Relaxed structures from a DFT study of a vacancy of W in free-standing monolayer 2H-WSe2

They can include metastable forms and reference structures, such as a clean host or a free molecule. Learned potentials proposed many of the starting structures, and made any amorphous part.

A slab (Se72W35, charge -2, net moment 4 μB), relaxed in r2SCAN+rVV10:
107
Lattice="19.7951 0 0 -9.8975 17.143 0 0 0 19" pbc="T T F"
Se 6.583 1.895 7.84
Se 9.898 1.899 7.838
Se 13.213 1.895 7.841
Se 0.001 1.967 7.848
Se -1.649 4.807 7.83
Se 1.65 4.806 7.83
Se 4.938 4.754 7.839
Se 8.244 4.753 7.84
Se 11.553 4.753 7.84
Se 14.859 4.753 7.839
Se -3.298 7.634 7.833
Se 0 7.644 7.833
Se 3.299 7.634 7.833
Se 6.596 7.612 7.837
Se 9.898 7.612 7.839
Se 13.2 7.612 7.837
Se -4.943 10.473 7.833
Se -1.647 10.484 7.832
Se 1.648 10.484 7.833
Se 4.944 10.472 7.834
Se 8.246 10.471 7.838
Se 11.55 10.472 7.838
Se -6.574 13.316 7.815
Se -3.293 13.33 7.836
Se 0 13.335 7.833
Se 3.293 13.329 7.837
Se 6.573 13.313 7.817
Se -4.946 16.171 7.82
Se -1.649 16.187 7.836
Se 1.651 16.187 7.836
Se 4.948 16.171 7.825
Se 3.25 1.889 7.86
Se 16.545 1.886 7.861
Se 9.897 13.34 7.852
Se -8.302 16.179 7.906
Se 8.3 16.176 7.905
W 4.931 2.848 9.502
W 8.242 2.846 9.501
W 11.554 2.846 9.501
W 14.866 2.847 9.502
W -1.62 2.923 9.502
W 1.621 2.925 9.505
W -3.299 5.742 9.501
W 3.301 5.742 9.501
W 6.592 5.707 9.501
W 9.899 5.705 9.5
W 13.205 5.707 9.501
W 0 5.752 9.502
W -4.947 8.574 9.5
W -1.649 8.589 9.5
W 1.65 8.588 9.5
W 4.947 8.573 9.501
W 8.245 8.564 9.5
W 11.551 8.565 9.5
W -6.585 11.422 9.499
W -3.294 11.426 9.499
W 0 11.434 9.5
W 3.295 11.426 9.501
W 6.586 11.42 9.501
W 9.897 11.419 9.5
W -8.193 14.237 9.5
W 8.192 14.237 9.501
W -4.943 14.275 9.5
W -1.644 14.283 9.5
W 1.645 14.283 9.5
W 4.943 14.273 9.501
W -6.574 17.099 9.5
W -3.303 17.127 9.501
W 0.001 17.137 9.501
W 3.303 17.128 9.502
W 6.58 17.097 9.502
Se 3.253 1.887 11.144
Se 16.545 1.886 11.144
Se 9.897 13.34 11.149
Se -8.307 16.184 11.086
Se 8.302 16.176 11.099
Se 6.583 1.895 11.161
Se 9.898 1.899 11.163
Se 13.212 1.895 11.162
Se 0.003 1.976 11.167
Se -1.649 4.808 11.174
Se 1.651 4.809 11.174
Se 4.939 4.755 11.163
Se 8.245 4.753 11.162
Se 11.552 4.753 11.162
Se 14.858 4.754 11.164
Se -3.298 7.635 11.168
Se 0 7.645 11.168
Se 3.299 7.635 11.168
Se 6.596 7.612 11.164
Se 9.899 7.612 11.162
Se 13.2 7.613 11.163
Se -4.943 10.473 11.166
Se -1.647 10.485 11.167
Se 1.647 10.485 11.168
Se 4.943 10.472 11.167
Se 8.246 10.47 11.163
Se 11.551 10.472 11.162
Se -6.574 13.316 11.184
Se -3.292 13.329 11.163
Se 0 13.334 11.167
Se 3.292 13.329 11.165
Se 6.573 13.313 11.185
Se -4.947 16.17 11.179
Se -1.65 16.187 11.165
Se 1.65 16.187 11.165
Se 4.947 16.17 11.18

A slab (Se72W35, charge -2), relaxed in HSE06:
107
Lattice="19.7233 0 0 -9.8616 17.0809 0 0 0 19" pbc="T T F"
Se 8.128 16.071 7.718
Se 16.451 1.911 7.834
Se 3.274 13.277 7.847
Se 6.556 13.254 7.83
Se 4.894 16.125 7.824
Se 6.538 1.887 7.893
Se 9.845 1.895 7.875
Se 13.137 1.898 7.853
Se -0.002 1.992 7.906
Se 4.907 4.717 7.891
Se 8.201 4.734 7.883
Se 11.496 4.743 7.87
Se 14.791 4.747 7.867
Se -1.646 4.795 7.876
Se 1.644 4.816 7.863
Se -3.29 7.607 7.867
Se -0.004 7.622 7.871
Se 3.287 7.608 7.877
Se 6.566 7.578 7.876
Se 9.856 7.584 7.872
Se 13.145 7.591 7.873
Se -4.923 10.433 7.872
Se -1.641 10.443 7.873
Se 1.641 10.444 7.866
Se 4.923 10.432 7.857
Se 8.216 10.428 7.861
Se 11.506 10.438 7.876
Se -6.547 13.273 7.899
Se -3.271 13.27 7.88
Se 0 13.281 7.867
Se 9.89 13.294 7.857
Se -4.88 16.096 7.877
Se -1.635 16.123 7.881
Se 1.632 16.126 7.856
Se 3.183 1.832 7.979
Se -8.197 16.121 7.998
W 6.582 17.052 9.447
W 8.2 2.835 9.542
W 11.499 2.843 9.526
W 14.792 2.83 9.509
W 18.045 2.888 9.512
W -3.297 5.723 9.53
W 0.01 5.745 9.54
W 3.288 5.723 9.545
W 6.556 5.683 9.541
W 9.854 5.688 9.534
W 13.144 5.69 9.529
W -4.93 8.541 9.535
W 8.213 8.535 9.53
W 11.5 8.536 9.533
W -1.648 8.555 9.536
W 1.641 8.561 9.536
W 4.93 8.551 9.533
W -6.555 11.365 9.539
W -3.278 11.377 9.541
W 0.005 11.391 9.533
W 3.286 11.391 9.522
W 6.563 11.372 9.514
W 9.849 11.392 9.523
W -1.628 14.221 9.541
W 1.646 14.231 9.521
W 4.919 14.227 9.489
W 8.202 14.247 9.458
W 0.008 17.074 9.532
W 3.27 17.077 9.509
W 4.899 2.827 9.56
W 1.537 2.98 9.565
W -4.884 14.219 9.558
W 11.518 14.183 9.56
W -6.518 16.921 9.584
W -3.264 17.067 9.552
Se 8.369 16.218 10.917
Se 6.58 13.297 11.147
Se 4.948 16.134 11.141
Se 3.19 1.849 11.165
Se 6.555 1.889 11.21
Se 9.861 1.894 11.192
Se 13.153 1.888 11.175
Se 16.456 1.866 11.151
Se 0.003 2.013 11.206
Se 4.912 4.733 11.207
Se 8.209 4.739 11.195
Se 11.502 4.738 11.189
Se 14.792 4.728 11.179
Se -1.655 4.773 11.184
Se 1.644 4.841 11.235
Se -3.292 7.6 11.2
Se -0.006 7.626 11.204
Se 3.291 7.621 11.2
Se 6.569 7.59 11.193
Se 9.855 7.588 11.192
Se 13.144 7.585 11.191
Se -4.924 10.426 11.205
Se -1.635 10.442 11.2
Se 8.209 10.44 11.183
Se 11.493 10.44 11.188
Se 1.651 10.454 11.195
Se 4.93 10.45 11.189
Se -6.547 13.251 11.206
Se -3.257 13.261 11.213
Se 0.019 13.283 11.196
Se 3.301 13.293 11.176
Se 9.835 13.305 11.179
Se -1.615 16.121 11.203
Se 1.657 16.126 11.186
Se -8.084 16.046 11.282
Se -4.845 16.086 11.251

A slab (Se72W35, charge -2, net moment 4 μB), relaxed in HSE06:
107
Lattice="19.7233 0 0 -9.8616 17.0809 0 0 0 19" pbc="T T F"
Se 6.559 1.889 7.844
Se 9.862 1.893 7.841
Se 13.165 1.889 7.844
Se 4.92 4.738 7.842
Se 8.214 4.736 7.843
Se 11.51 4.735 7.843
Se 14.805 4.737 7.843
Se -1.643 4.792 7.834
Se 1.644 4.793 7.834
Se -3.287 7.607 7.837
Se 0 7.618 7.837
Se 3.286 7.608 7.837
Se 6.571 7.584 7.841
Se 9.862 7.583 7.842
Se 13.153 7.584 7.841
Se -4.926 10.435 7.838
Se -1.642 10.448 7.837
Se 1.641 10.448 7.837
Se 4.925 10.434 7.837
Se 8.215 10.431 7.841
Se 11.509 10.431 7.841
Se -6.549 13.266 7.818
Se -3.281 13.282 7.84
Se -0.001 13.287 7.837
Se 3.28 13.282 7.839
Se 6.547 13.263 7.819
Se -4.931 16.112 7.824
Se -1.645 16.13 7.84
Se 1.644 16.129 7.84
Se 4.93 16.112 7.827
Se 3.239 1.884 7.864
Se 16.486 1.881 7.864
Se 0.003 1.97 7.852
Se 9.86 13.287 7.856
Se -8.282 16.123 7.917
Se 8.27 16.112 7.904
W 4.914 2.839 9.501
W 8.213 2.837 9.501
W 11.512 2.836 9.501
W 14.811 2.837 9.502
W -1.616 2.918 9.503
W 1.619 2.921 9.505
W -3.288 5.723 9.502
W 0.001 5.735 9.502
W 3.29 5.724 9.501
W 6.569 5.686 9.501
W 9.862 5.684 9.5
W 13.156 5.686 9.501
W -4.929 8.543 9.501
W 4.929 8.543 9.5
W 8.215 8.532 9.5
W 11.509 8.532 9.5
W -1.644 8.559 9.501
W 1.644 8.559 9.501
W -6.563 11.38 9.5
W -3.283 11.386 9.501
W -0.001 11.394 9.501
W 3.282 11.386 9.5
W 6.561 11.377 9.5
W 9.861 11.373 9.5
W -8.162 14.181 9.499
W -4.926 14.223 9.5
W -1.639 14.233 9.5
W 1.639 14.232 9.5
W 4.924 14.22 9.5
W 8.16 14.182 9.499
W -6.552 17.038 9.501
W 6.557 17.035 9.5
W -3.292 17.067 9.501
W 0 17.076 9.5
W 3.291 17.066 9.501
Se 3.241 1.883 11.14
Se 16.485 1.879 11.139
Se 9.86 13.288 11.143
Se -8.284 16.125 11.08
Se 8.274 16.115 11.091
Se 6.56 1.889 11.158
Se 9.862 1.893 11.16
Se 13.164 1.888 11.158
Se 0.004 1.98 11.164
Se 4.921 4.739 11.16
Se 8.214 4.736 11.159
Se 11.51 4.735 11.159
Se 14.804 4.737 11.16
Se -1.643 4.793 11.171
Se 1.645 4.796 11.171
Se -3.287 7.608 11.166
Se 0 7.619 11.166
Se 3.287 7.609 11.165
Se 6.572 7.585 11.16
Se 9.862 7.583 11.158
Se 13.152 7.584 11.16
Se -4.926 10.436 11.163
Se -1.642 10.448 11.165
Se 1.641 10.448 11.164
Se 4.925 10.435 11.163
Se 8.215 10.431 11.159
Se 11.508 10.432 11.159
Se -6.55 13.267 11.182
Se -3.282 13.282 11.161
Se -0.001 13.288 11.164
Se 3.28 13.282 11.161
Se 6.548 13.264 11.18
Se -4.931 16.111 11.176
Se -1.645 16.129 11.161
Se 1.644 16.129 11.161
Se 4.93 16.111 11.174

A slab (Se72W35, charge -2), relaxed in HSE06:
107
Lattice="19.7233 0 0 -9.8616 17.0809 0 0 0 19" pbc="T T F"
Se 8.05 16.031 7.675
Se 9.862 1.899 7.843
Se 13.17 1.898 7.834
Se 8.216 4.739 7.848
Se 11.515 4.74 7.843
Se 14.815 4.733 7.847
Se -3.282 7.602 7.848
Se 3.282 7.591 7.848
Se 6.571 7.58 7.842
Se 9.866 7.583 7.834
Se 13.158 7.583 7.839
Se -4.918 10.432 7.831
Se -1.643 10.438 7.839
Se 1.631 10.431 7.837
Se 4.911 10.417 7.821
Se 8.216 10.429 7.816
Se 11.517 10.431 7.822
Se 6.516 13.234 7.781
Se -6.534 13.264 7.822
Se -3.278 13.281 7.837
Se -0.011 13.279 7.832
Se 3.251 13.262 7.812
Se 9.884 13.296 7.792
Se -1.645 16.13 7.839
Se 1.62 16.126 7.828
Se 4.855 16.103 7.78
Se 3.24 1.887 7.918
Se 6.561 1.899 7.862
Se 16.532 1.877 7.891
Se 4.92 4.733 7.868
Se -1.631 4.798 7.86
Se 1.639 4.755 7.896
Se 0.003 7.603 7.857
Se -8.2 16.118 7.873
Se -4.917 16.132 7.852
Se -0.006 1.845 8.063
W 8.171 14.199 9.395
W 6.52 16.956 9.444
W 4.927 2.841 9.538
W 8.222 2.844 9.51
W 11.518 2.838 9.498
W 14.817 2.832 9.5
W -3.29 5.719 9.517
W -0.006 5.737 9.545
W 3.296 5.723 9.529
W 6.576 5.691 9.512
W 9.866 5.691 9.5
W 13.163 5.686 9.502
W -4.929 8.546 9.501
W 4.927 8.542 9.5
W 8.221 8.54 9.489
W 11.509 8.538 9.491
W -1.642 8.557 9.512
W 1.646 8.553 9.513
W -6.558 11.373 9.488
W -3.282 11.385 9.5
W -0.004 11.389 9.5
W 3.277 11.379 9.488
W 6.553 11.365 9.472
W 9.865 11.393 9.463
W -8.17 14.23 9.461
W -4.911 14.223 9.501
W -1.639 14.23 9.501
W 1.63 14.224 9.488
W 4.89 14.218 9.455
W -6.548 17.041 9.542
W -3.267 17.074 9.513
W -0.004 17.076 9.499
W 3.264 17.07 9.483
W 1.65 2.905 9.606
W -1.563 2.956 9.556
Se 8.262 16.164 10.936
Se 16.502 1.825 11.109
Se 11.497 10.449 11.139
Se 8.222 10.453 11.133
Se 3.279 13.277 11.143
Se 6.563 13.283 11.105
Se 9.847 13.33 11.084
Se -8.194 16.12 11.133
Se 4.891 16.095 11.14
Se 3.288 1.873 11.209
Se 6.587 1.891 11.179
Se 9.874 1.894 11.162
Se 13.17 1.883 11.153
Se 8.227 4.745 11.167
Se 11.514 4.739 11.157
Se 14.802 4.725 11.166
Se -1.657 4.825 11.22
Se 1.658 4.821 11.22
Se 4.937 4.751 11.185
Se -3.294 7.615 11.172
Se 0.002 7.634 11.189
Se 3.296 7.619 11.18
Se 6.582 7.6 11.158
Se 9.865 7.596 11.152
Se 13.148 7.59 11.157
Se -4.93 10.44 11.162
Se 4.928 10.443 11.152
Se -1.644 10.451 11.169
Se 1.643 10.452 11.164
Se -6.567 13.273 11.15
Se -3.279 13.278 11.164
Se 0.001 13.284 11.161
Se -4.892 16.107 11.18
Se -1.631 16.123 11.169
Se 1.637 16.122 11.152
Se 0.002 2.094 11.325

A slab (Se72W35, charge +1, net moment 1 μB), relaxed in HSE06:
107
Lattice="19.7233 0 0 -9.8616 17.0809 0 0 0 19" pbc="T T F"
Se -6.52 13.24 7.73
Se 6.518 13.235 7.731
Se 9.862 13.274 7.739
Se 3.224 1.897 7.848
Se 6.557 1.906 7.791
Se 9.861 1.904 7.782
Se 13.166 1.906 7.789
Se 16.499 1.895 7.845
Se 4.919 4.738 7.804
Se 8.213 4.741 7.791
Se 11.51 4.741 7.79
Se 14.805 4.738 7.803
Se -1.637 4.779 7.827
Se 1.637 4.777 7.828
Se -3.285 7.596 7.796
Se 0 7.603 7.805
Se 3.285 7.597 7.796
Se 6.57 7.578 7.786
Se 9.861 7.578 7.783
Se 13.153 7.578 7.785
Se -4.921 10.422 7.775
Se -1.639 10.437 7.782
Se 1.639 10.437 7.782
Se 4.92 10.422 7.776
Se 8.211 10.418 7.766
Se 11.511 10.418 7.766
Se -3.272 13.277 7.771
Se -0.001 13.283 7.773
Se 3.271 13.276 7.77
Se -8.184 16.081 7.771
Se -4.907 16.12 7.753
Se -1.639 16.136 7.775
Se 1.638 16.135 7.774
Se 4.91 16.12 7.754
Se 8.186 16.07 7.762
Se -0.001 1.864 7.973
W 9.861 0.005 9.44
W 8.215 2.842 9.45
W 11.509 2.842 9.449
W 8.216 8.534 9.442
W 11.507 8.533 9.441
W -6.57 11.377 9.427
W -3.285 11.384 9.439
W -0.001 11.394 9.445
W 3.284 11.385 9.44
W 6.57 11.375 9.429
W 9.861 11.381 9.414
W -8.153 14.186 9.38
W -4.925 14.226 9.424
W -1.638 14.236 9.436
W 1.637 14.235 9.436
W 4.923 14.225 9.423
W 8.152 14.191 9.372
W -6.533 17.026 9.446
W 6.539 17.025 9.448
W -3.286 17.079 9.439
W 3.284 17.079 9.437
W 4.916 2.841 9.47
W 14.807 2.84 9.467
W -1.611 2.926 9.529
W 1.61 2.928 9.537
W -3.296 5.715 9.473
W 0 5.731 9.494
W 3.296 5.716 9.473
W 6.571 5.689 9.457
W 9.862 5.687 9.45
W 13.153 5.689 9.456
W 4.935 8.54 9.451
W 14.787 8.54 9.45
W -1.645 8.556 9.46
W 1.645 8.556 9.46
Se -8.285 16.155 10.935
Se 8.277 16.158 10.945
Se 9.86 13.317 11.033
Se 3.262 1.867 11.126
Se 6.574 1.888 11.114
Se 9.862 1.895 11.11
Se 13.151 1.887 11.112
Se 16.463 1.868 11.123
Se 4.934 4.743 11.13
Se 8.22 4.739 11.114
Se 11.504 4.739 11.113
Se 14.789 4.741 11.128
Se -3.297 7.618 11.126
Se 0 7.636 11.137
Se 3.296 7.619 11.126
Se 6.58 7.591 11.115
Se 9.862 7.589 11.106
Se 13.144 7.591 11.114
Se -4.934 10.442 11.103
Se 4.932 10.442 11.104
Se 8.224 10.441 11.092
Se 11.499 10.441 11.09
Se -1.645 10.456 11.114
Se 1.644 10.457 11.114
Se -6.559 13.275 11.094
Se -3.283 13.284 11.095
Se 0 13.292 11.105
Se 3.282 13.285 11.095
Se 6.561 13.278 11.092
Se -4.904 16.102 11.112
Se -1.639 16.131 11.101
Se 1.64 16.131 11.1
Se 4.902 16.103 11.108
Se -1.659 4.824 11.169
Se 1.661 4.83 11.171
Se 0.005 2.095 11.27

A slab (Se72W35, charge -2, net moment 2 μB), relaxed in HSE06:
107
Lattice="19.7233 0 0 -9.8616 17.0809 0 0 0 19" pbc="T T F"
Se 8.054 16.03 7.661
Se 9.862 1.9 7.836
Se 13.171 1.899 7.829
Se 8.215 4.739 7.841
Se 11.515 4.74 7.836
Se 14.817 4.733 7.843
Se -3.28 7.598 7.842
Se 3.28 7.59 7.843
Se 6.569 7.579 7.834
Se 9.866 7.583 7.825
Se 13.159 7.581 7.831
Se -4.918 10.429 7.823
Se -1.642 10.436 7.832
Se 1.63 10.43 7.829
Se 4.909 10.415 7.811
Se 8.213 10.428 7.803
Se 11.516 10.432 7.811
Se 6.508 13.229 7.761
Se -6.53 13.261 7.806
Se -3.276 13.28 7.827
Se -0.011 13.279 7.823
Se 3.251 13.264 7.803
Se 9.881 13.301 7.782
Se -8.188 16.107 7.841
Se -4.921 16.132 7.84
Se -1.645 16.131 7.831
Se 1.623 16.127 7.819
Se 4.863 16.106 7.777
Se 3.233 1.888 7.919
Se 6.557 1.902 7.854
Se 16.53 1.882 7.881
Se 4.917 4.734 7.863
Se -1.626 4.783 7.867
Se 1.639 4.76 7.887
Se 0.002 7.599 7.854
Se 0.008 1.811 8.094
W 9.861 11.393 9.449
W -8.166 14.227 9.439
W 4.895 14.213 9.445
W 8.15 14.198 9.382
W 6.533 16.971 9.434
W 4.925 2.844 9.533
W 8.221 2.844 9.502
W 11.518 2.839 9.492
W 14.819 2.832 9.496
W -3.289 5.717 9.513
W 0 5.735 9.545
W 3.294 5.724 9.526
W 6.575 5.691 9.505
W 9.866 5.691 9.492
W 13.162 5.686 9.495
W -4.929 8.544 9.494
W 4.927 8.542 9.492
W 8.22 8.541 9.479
W 11.51 8.539 9.481
W -1.642 8.556 9.506
W 1.645 8.554 9.507
W -6.559 11.375 9.477
W -3.282 11.385 9.491
W -0.004 11.389 9.492
W 3.276 11.379 9.479
W 6.552 11.366 9.46
W -4.911 14.222 9.489
W -1.639 14.23 9.491
W 1.631 14.225 9.479
W -6.543 17.039 9.536
W -3.269 17.074 9.503
W -0.002 17.077 9.491
W 3.266 17.07 9.476
W -1.569 2.938 9.564
W 1.64 2.924 9.607
Se 8.287 16.162 10.911
Se 16.494 1.825 11.115
Se 13.169 1.883 11.147
Se 9.864 7.598 11.142
Se 13.147 7.592 11.149
Se 4.928 10.444 11.142
Se 8.222 10.455 11.121
Se 11.494 10.452 11.127
Se -6.571 13.278 11.137
Se 3.28 13.278 11.133
Se 6.559 13.279 11.102
Se 9.847 13.336 11.063
Se -8.19 16.125 11.123
Se 1.639 16.122 11.145
Se 4.903 16.095 11.125
Se 3.285 1.869 11.2
Se 6.585 1.89 11.171
Se 9.873 1.894 11.154
Se 8.227 4.745 11.159
Se 11.513 4.739 11.15
Se 14.801 4.727 11.161
Se -1.656 4.82 11.215
Se 1.661 4.831 11.228
Se 4.938 4.752 11.181
Se -3.295 7.615 11.167
Se 0 7.636 11.184
Se 3.297 7.622 11.174
Se 6.583 7.601 11.15
Se -4.932 10.442 11.151
Se -1.645 10.452 11.161
Se 1.643 10.454 11.157
Se -3.279 13.279 11.154
Se 0.001 13.285 11.152
Se -4.89 16.105 11.171
Se -1.632 16.124 11.159
Se 0.008 2.096 11.339

A slab (Se72W35, charge +2, net moment 2 μB), relaxed in rev-vdW-DF2:
107
Lattice="19.8263 0 0 -9.9132 17.1701 0 0 0 19" pbc="T T F"
Se 3.288 1.898 7.828
Se 6.611 1.911 7.818
Se 9.913 1.912 7.812
Se 13.215 1.911 7.816
Se 16.539 1.899 7.826
Se -1.654 4.811 7.8
Se 1.654 4.811 7.801
Se 4.96 4.77 7.818
Se 8.262 4.77 7.818
Se 11.564 4.771 7.817
Se 14.866 4.77 7.816
Se -3.308 7.638 7.816
Se 0 7.645 7.817
Se 3.308 7.637 7.817
Se 6.612 7.629 7.813
Se 9.913 7.63 7.818
Se 13.214 7.629 7.813
Se -4.953 10.486 7.817
Se -1.65 10.494 7.814
Se 1.65 10.494 7.814
Se 4.953 10.486 7.817
Se 8.263 10.489 7.817
Se 11.564 10.489 7.817
Se -6.574 13.332 7.8
Se -3.293 13.348 7.817
Se 3.292 13.347 7.816
Se 6.574 13.331 7.799
Se 0 13.352 7.813
Se 9.914 13.373 7.826
Se -4.92 16.198 7.801
Se -1.645 16.216 7.816
Se 1.644 16.216 7.815
Se 4.919 16.197 7.798
Se 0.001 1.908 7.909
Se -8.259 16.214 7.906
Se 8.257 16.213 7.901
W 6.617 0.003 9.501
W 9.913 0.009 9.5
W 13.209 0.003 9.499
W -1.659 2.933 9.501
W 1.659 2.933 9.502
W 4.951 2.858 9.502
W 8.264 2.861 9.501
W 11.563 2.861 9.5
W 14.876 2.858 9.499
W 0 5.735 9.501
W 3.311 5.729 9.502
W 6.609 5.726 9.501
W 9.913 5.723 9.501
W 13.217 5.726 9.5
W 16.515 5.729 9.5
W -1.655 8.592 9.5
W 1.655 8.592 9.501
W 4.964 8.581 9.501
W 8.259 8.583 9.501
W 11.567 8.583 9.501
W 14.862 8.581 9.501
W -3.3 11.441 9.501
W 0 11.447 9.5
W 3.3 11.441 9.5
W 6.608 11.438 9.5
W 13.219 11.438 9.501
W 9.913 11.453 9.501
W -8.202 14.267 9.501
W -4.947 14.303 9.501
W -1.645 14.307 9.501
W 1.645 14.307 9.499
W 4.947 14.303 9.499
W 8.203 14.267 9.498
W -6.544 17.141 9.502
W 6.543 17.141 9.498
Se 0 1.913 11.099
Se -8.259 16.215 11.096
Se 8.26 16.217 11.091
Se 3.288 1.899 11.176
Se 6.611 1.911 11.184
Se 9.914 1.912 11.188
Se 13.215 1.911 11.182
Se 16.538 1.898 11.173
Se -1.655 4.811 11.201
Se 1.654 4.811 11.202
Se 4.961 4.77 11.185
Se 8.263 4.77 11.184
Se 11.564 4.77 11.183
Se 14.866 4.769 11.183
Se -3.308 7.638 11.184
Se 0 7.645 11.184
Se 3.308 7.638 11.185
Se 6.612 7.629 11.189
Se 9.913 7.629 11.184
Se 13.214 7.629 11.188
Se -4.953 10.486 11.185
Se -1.65 10.494 11.187
Se 1.65 10.494 11.187
Se 4.953 10.486 11.185
Se 8.262 10.49 11.184
Se 11.563 10.489 11.184
Se -6.574 13.332 11.202
Se -3.292 13.348 11.184
Se 3.293 13.348 11.183
Se 6.574 13.333 11.2
Se 0 13.352 11.187
Se 9.913 13.375 11.174
Se -4.919 16.197 11.202
Se -1.644 16.216 11.184
Se 1.645 16.216 11.183
Se 4.92 16.198 11.199
